Relaxed point defects in Zr3Si (P42/n)

Each is one defect in a periodic cell, named by the atoms that it adds and removes. Nearby atoms may have rearranged, and its site needn't be the most stable one. Unless it was free, the lattice is the bulk crystal's, which may come from another functional.

Mn in place of one Zr atom (MnSi16Zr47, net moment 1.6 μB), relaxed in r2SCAN:
64
Lattice="0 0 10.8872 11.0251 0 0 0 11.0251 0" pbc="T T T"
Zr 1.246 2.425 0.146
Zr 4.256 3.098 0.159
Si 8.761 6.021 0.191
Si 7.82 10.526 0.203
Zr 3.654 7.08 1.213
Zr 1.852 9.475 1.18
Mn 0.366 6.309 1.291
Zr 5.154 10.244 1.313
Zr 10.26 0.368 1.412
Zr 6.319 5.138 1.426
Zr 7.077 1.85 1.541
Zr 9.489 3.675 1.526
Si 6.028 7.793 2.519
Si 10.546 8.711 2.516
Zr 3.072 1.233 2.574
Zr 2.416 4.319 2.578
Si 0.504 2.296 2.924
Si 5.003 3.233 2.927
Zr 8.632 6.741 2.855
Zr 7.977 9.776 2.865
Zr 1.548 7.334 3.883
Zr 3.95 9.174 3.892
Zr 4.728 5.889 4.029
Zr 0.804 10.63 4.011
Zr 5.889 0.783 4.131
Zr 10.642 4.712 4.146
Zr 9.184 1.564 4.252
Zr 7.356 3.951 4.26
Si 3.231 0.493 5.24
Si 2.289 5.021 5.25
Zr 6.75 7.96 5.294
Zr 9.8 8.577 5.285
Zr 1.239 2.447 5.597
Zr 4.276 3.068 5.597
Si 8.732 6.01 5.639
Si 7.806 10.534 5.643
Zr 3.661 7.075 6.642
Zr 1.852 9.46 6.618
Zr 0.367 6.283 6.756
Zr 5.144 10.251 6.756
Zr 10.248 0.379 6.858
Zr 6.281 5.149 6.864
Zr 7.073 1.851 6.988
Zr 9.467 3.671 6.972
Zr 3.067 1.242 8.019
Zr 2.437 4.289 8.041
Si 6.008 7.804 7.969
Si 10.533 8.739 7.954
Zr 8.579 6.749 8.307
Zr 7.969 9.793 8.314
Si 0.491 2.299 8.373
Si 5.017 3.236 8.381
Zr 1.56 7.375 9.348
Zr 3.949 9.174 9.355
Zr 4.717 5.906 9.501
Zr 0.791 10.646 9.469
Zr 5.892 0.788 9.59
Zr 10.664 4.751 9.606
Zr 9.181 1.561 9.704
Zr 7.369 3.951 9.713
Si 3.239 0.498 10.685
Si 2.236 5.046 10.715
Zr 6.77 7.964 10.744
Zr 9.831 8.556 10.734

Mn in place of one Si atom (MnSi15Zr48, net moment 1.8 μB), relaxed in r2SCAN:
64
Lattice="0 0 10.8872 11.0251 0 0 0 11.0251 0" pbc="T T T"
Zr 1.255 2.459 0.098
Zr 4.296 3.059 0.139
Si 8.733 6.014 0.198
Si 7.805 10.527 0.207
Zr 3.667 7.077 1.176
Zr 1.847 9.473 1.199
Zr 0.353 6.239 1.328
Zr 5.133 10.247 1.31
Zr 10.25 0.366 1.432
Zr 6.294 5.141 1.408
Zr 7.066 1.845 1.526
Zr 9.418 3.672 1.514
Si 6 7.799 2.517
Si 10.533 8.72 2.527
Zr 3.053 1.24 2.574
Zr 2.472 4.281 2.574
Mn 0.476 2.331 2.888
Si 5.028 3.222 2.92
Zr 8.574 6.754 2.871
Zr 7.952 9.778 2.872
Zr 1.561 7.361 3.921
Zr 3.946 9.176 3.902
Zr 4.741 5.882 4.032
Zr 0.801 10.637 4.045
Zr 5.898 0.785 4.128
Zr 10.672 4.774 4.126
Zr 9.153 1.55 4.244
Zr 7.349 3.946 4.274
Si 3.238 0.491 5.243
Si 2.306 5.03 5.262
Zr 6.742 7.96 5.296
Zr 9.793 8.569 5.304
Zr 1.238 2.45 5.598
Zr 4.284 3.062 5.582
Si 8.736 6.006 5.65
Si 7.8 10.523 5.651
Zr 3.675 7.079 6.631
Zr 1.842 9.465 6.632
Zr 0.378 6.294 6.769
Zr 5.146 10.248 6.752
Zr 10.235 0.371 6.864
Zr 6.292 5.141 6.86
Zr 7.082 1.846 6.98
Zr 9.442 3.68 7.011
Zr 3.057 1.235 8.014
Zr 2.452 4.276 8.018
Si 6.011 7.803 7.966
Si 10.529 8.734 7.969
Zr 8.58 6.743 8.318
Zr 7.962 9.789 8.319
Si 0.488 2.29 8.352
Si 5.017 3.217 8.359
Zr 1.564 7.365 9.359
Zr 3.947 9.176 9.351
Zr 4.735 5.888 9.477
Zr 0.778 10.652 9.474
Zr 5.884 0.773 9.576
Zr 10.655 4.732 9.574
Zr 9.17 1.555 9.681
Zr 7.355 3.948 9.696
Si 3.222 0.491 10.674
Si 2.3 5.02 10.68
Zr 6.746 7.964 10.741
Zr 9.795 8.581 10.753
